Relaxed structures: F-43m LiZnN(110) on R-3m SrZrN2(10-14)

3 cells of LiZnN(110) on 2 of SrZrN2(10-14), with [1-10] along [1-210]; the film is strained by −1.9% and −2.9% in the plane and +1.5% along its normal. The learned potential PET-MAD placed the film on the substrate, for up to three pairs of terminations. DFT then relaxed up to 6 Å on each side of the interface, with the rest of the substrate held and the rest of the film rigid, and the same atoms of each slab alone.

The interface (39 Li, 79 N, 20 Sr, 39 Zn and 20 Zr atoms), relaxed in r2SCAN+rVV10:
197
Lattice="3.3697 0 0 0 14.1523 0 0 0 60.48" pbc="T T F"
Sr 1.685 6.736 7.314
Sr 1.685 13.812 7.314
N 3.362 1.75 7.536
N 3.362 8.826 7.536
Zr 1.686 3.191 7.745
Zr 1.686 10.267 7.745
N 3.364 4.767 7.754
N 3.364 11.843 7.754
N 1.683 3.311 9.825
N 1.683 10.387 9.825
Zr 3.369 4.92 9.946
Zr 3.369 11.996 9.946
Sr 0.001 1.275 9.985
Sr 0.001 8.351 9.985
N 1.683 6.377 10.11
N 1.683 13.453 10.11
N 0 4.934 12.24
N 0 12.01 12.24
Sr 1.685 2.919 12.401
Zr 1.685 6.457 12.401
Sr 1.685 9.995 12.401
Zr 1.685 13.534 12.401
N 0 0.905 12.563
N 0 7.981 12.563
N 1.685 6.538 14.678
N 1.685 13.614 14.678
Zr 0 0.986 14.839
Sr 0 4.524 14.839
Zr 0 8.062 14.839
Sr 0 11.6 14.839
N 1.685 2.51 15
N 1.685 9.586 15
N 0 1.067 17.115
N 0 8.143 17.115
Zr 1.685 2.591 17.276
Sr 1.685 6.129 17.276
Zr 1.685 9.667 17.276
Sr 1.685 13.205 17.276
N 0 4.115 17.438
N 0 11.191 17.438
N 1.685 2.671 19.552
N 1.685 9.748 19.552
Sr 0 0.657 19.714
Zr 0 4.195 19.714
Sr 0 7.733 19.714
Zr 0 11.272 19.714
N 1.685 5.719 19.875
N 1.685 12.795 19.875
N 0 4.276 21.99
N 0 11.352 21.99
Sr 1.685 2.262 22.151
Zr 1.685 5.8 22.151
Sr 1.685 9.338 22.151
Zr 1.685 12.876 22.151
N 0 0.248 22.313
N 0 7.324 22.313
N 1.685 5.881 24.427
N 1.685 12.957 24.427
Zr 0 0.329 24.589
Sr 0 3.867 24.589
Zr 0 7.405 24.589
Sr 0 10.943 24.589
N 1.685 1.853 24.75
N 1.685 8.929 24.75
N 0 7.493 26.84
N 0.003 0.422 26.89
Zr 1.684 8.919 26.968
Sr 1.686 12.639 27.014
Zr 1.68 1.937 27.074
Sr 1.686 5.453 27.06
N 0.002 10.563 27.111
N 0.003 3.433 27.209
Zr 0 10.592 29.145
N 1.684 9.113 29.15
N 1.681 2.013 29.454
Zr 0.004 3.631 29.52
N 1.682 5.081 29.533
N 1.684 11.998 29.478
Sr 3.369 7.17 29.582
Sr 3.367 0.031 29.651
Li 1.684 9.346 31.281
Li 1.684 4.819 31.54
Zn 1.683 12.041 31.546
Zn 1.684 2.427 31.662
N 3.369 3.595 31.781
N 3.368 8.209 31.887
N 3.368 13.216 31.964
Li 1.683 0.043 32.152
Zn 1.683 7.285 32.245
Zn 3.368 9.558 33.398
N 1.683 10.726 33.41
Li 3.368 11.897 33.417
Li 3.368 2.43 33.494
Zn 3.369 4.739 33.494
N 1.683 1.33 33.558
N 1.684 5.932 33.629
Zn 3.368 0.102 33.688
Li 3.368 7.09 33.78
Li 1.683 9.536 35.219
Zn 1.683 11.874 35.238
Zn 1.683 2.469 35.28
N 3.368 3.645 35.298
Li 1.683 4.814 35.288
N 3.368 8.361 35.305
N 3.368 13.059 35.338
Li 1.683 0.089 35.361
Zn 1.683 7.199 35.392
Zn 3.368 0.091 37.037
N 1.683 1.278 37.037
Li 3.368 2.452 37.037
Zn 3.368 4.808 37.037
N 1.683 5.996 37.037
Li 3.368 7.17 37.037
Zn 3.368 9.525 37.037
N 1.683 10.713 37.037
Li 3.368 11.887 37.037
Li 1.683 0.093 38.78
Zn 1.683 2.449 38.78
N 3.368 3.637 38.78
Li 1.683 4.811 38.78
Zn 1.683 7.167 38.78
N 3.368 8.354 38.78
Li 1.683 9.528 38.78
Zn 1.683 11.884 38.78
N 3.368 13.072 38.78
Zn 3.368 0.091 40.523
N 1.683 1.278 40.523
Li 3.368 2.452 40.524
Zn 3.368 4.808 40.523
N 1.683 5.996 40.523
Li 3.368 7.17 40.524
Zn 3.368 9.525 40.523
N 1.683 10.713 40.523
Li 3.368 11.887 40.524
Li 1.683 0.093 42.267
Zn 1.683 2.449 42.267
N 3.368 3.637 42.266
Li 1.683 4.811 42.267
Zn 1.683 7.167 42.267
N 3.368 8.354 42.266
Li 1.683 9.528 42.267
Zn 1.683 11.884 42.267
N 3.368 13.072 42.266
Zn 3.368 0.091 44.01
N 1.683 1.278 44.01
Li 3.368 2.452 44.01
Zn 3.368 4.808 44.01
N 1.683 5.996 44.01
Li 3.368 7.17 44.01
Zn 3.368 9.525 44.01
N 1.683 10.713 44.01
Li 3.368 11.887 44.01
Li 1.683 0.093 45.753
Zn 1.683 2.449 45.753
N 3.368 3.637 45.753
Li 1.683 4.811 45.753
Zn 1.683 7.167 45.753
N 3.368 8.354 45.753
Li 1.683 9.528 45.753
Zn 1.683 11.884 45.753
N 3.368 13.072 45.753
Zn 3.368 0.091 47.496
N 1.683 1.278 47.496
Li 3.368 2.452 47.497
Zn 3.368 4.808 47.496
N 1.683 5.996 47.496
Li 3.368 7.17 47.497
Zn 3.368 9.525 47.496
N 1.683 10.713 47.496
Li 3.368 11.887 47.497
Zn 1.683 2.473 49.189
N 3.369 3.644 49.221
Zn 1.683 7.19 49.189
N 3.369 8.361 49.221
Zn 1.683 11.907 49.189
N 3.369 13.079 49.221
Li 1.683 0.11 49.27
Li 1.683 4.828 49.27
Li 1.683 9.545 49.27
Li 3.368 2.418 50.853
Li 3.368 7.135 50.853
Li 3.368 11.853 50.853
N 1.684 1.274 50.966
N 1.684 5.991 50.966
N 1.684 10.709 50.966
Zn 3.367 0.076 51.081
Zn 3.367 4.794 51.081
Zn 3.367 9.511 51.081
Zn 1.683 2.612 52.467
Zn 1.683 7.329 52.467
Zn 1.683 12.046 52.467
N 3.368 3.601 52.697
N 3.368 8.318 52.697
N 3.368 13.036 52.697
Li 1.683 0.022 53.19
Li 1.683 4.739 53.19
Li 1.683 9.457 53.19

The strained slab of F-43m LiZnN(110) alone (39 Li, 39 N and 39 Zn atoms), relaxed in r2SCAN+rVV10:
117
Lattice="3.3697 0 0 0 14.1523 0 0 0 35.84" pbc="T T F"
Li 1.677 0.04 6.998
Li 1.678 4.752 6.977
Li 1.682 9.469 6.984
N 3.366 3.609 7.474
N 3.367 8.324 7.475
N 3.366 13.042 7.479
Zn 1.682 2.622 7.722
Zn 1.682 7.336 7.723
Zn 1.682 12.054 7.721
Zn 3.366 0.084 9.103
Zn 3.366 4.804 9.098
Zn 3.367 9.52 9.099
N 1.681 1.276 9.217
N 1.681 5.993 9.219
N 1.682 10.71 9.218
Li 3.367 2.417 9.333
Li 3.367 7.135 9.335
Li 3.367 11.852 9.332
Li 1.681 0.107 10.91
Li 1.681 4.824 10.907
Li 1.682 9.541 10.908
Zn 1.682 2.474 11.007
N 3.367 3.642 10.963
Zn 1.682 7.191 11.007
N 3.367 8.36 10.964
Zn 1.682 11.907 11.006
N 3.367 13.077 10.964
Zn 3.366 0.087 12.695
N 1.682 1.275 12.695
Li 3.367 2.449 12.695
Zn 3.366 4.804 12.695
N 1.682 5.992 12.695
Li 3.367 7.166 12.695
Zn 3.366 9.522 12.695
N 1.682 10.71 12.695
Li 3.367 11.883 12.695
Li 1.682 0.09 14.439
Zn 1.682 2.446 14.438
N 3.367 3.633 14.438
Li 1.682 4.807 14.439
Zn 1.682 7.163 14.438
N 3.367 8.351 14.438
Li 1.682 9.525 14.439
Zn 1.682 11.881 14.438
N 3.367 13.068 14.438
Zn 3.366 0.087 16.182
N 1.682 1.275 16.181
Li 3.367 2.449 16.182
Zn 3.366 4.804 16.182
N 1.682 5.992 16.181
Li 3.367 7.166 16.182
Zn 3.366 9.522 16.182
N 1.682 10.71 16.181
Li 3.367 11.883 16.182
Li 1.682 0.09 17.925
Zn 1.682 2.446 17.925
N 3.367 3.633 17.925
Li 1.682 4.807 17.925
Zn 1.682 7.163 17.925
N 3.367 8.351 17.925
Li 1.682 9.525 17.925
Zn 1.682 11.881 17.925
N 3.367 13.068 17.925
Zn 3.366 0.087 19.668
N 1.682 1.275 19.668
Li 3.367 2.449 19.668
Zn 3.366 4.804 19.668
N 1.682 5.992 19.668
Li 3.367 7.166 19.668
Zn 3.366 9.522 19.668
N 1.682 10.71 19.668
Li 3.367 11.883 19.668
Li 1.682 0.09 21.412
Zn 1.682 2.446 21.411
N 3.367 3.633 21.411
Li 1.682 4.807 21.412
Zn 1.682 7.163 21.411
N 3.367 8.351 21.411
Li 1.682 9.525 21.412
Zn 1.682 11.881 21.411
N 3.367 13.068 21.411
Zn 3.366 0.087 23.155
N 1.682 1.275 23.155
Li 3.367 2.449 23.155
Zn 3.366 4.804 23.155
N 1.682 5.992 23.155
Li 3.367 7.166 23.155
Zn 3.366 9.522 23.155
N 1.682 10.71 23.155
Li 3.367 11.883 23.155
Zn 1.682 2.469 24.848
Zn 1.682 7.186 24.848
Zn 1.682 11.904 24.848
Li 1.682 0.107 24.928
N 3.367 3.64 24.88
Li 1.682 4.824 24.928
N 3.367 8.358 24.88
Li 1.682 9.541 24.928
N 3.367 13.075 24.88
Li 3.367 2.414 26.511
Li 3.367 7.131 26.511
Li 3.367 11.849 26.511
N 1.682 1.27 26.624
N 1.682 5.988 26.624
N 1.682 10.705 26.624
Zn 3.366 0.073 26.739
Zn 3.366 4.79 26.739
Zn 3.366 9.508 26.739
Zn 1.682 2.608 28.125
Zn 1.682 7.325 28.125
Zn 1.682 12.043 28.125
N 3.367 3.597 28.356
N 3.367 8.315 28.356
N 3.367 13.032 28.356
Li 1.682 0.018 28.848
Li 1.682 4.736 28.848
Li 1.682 9.453 28.848
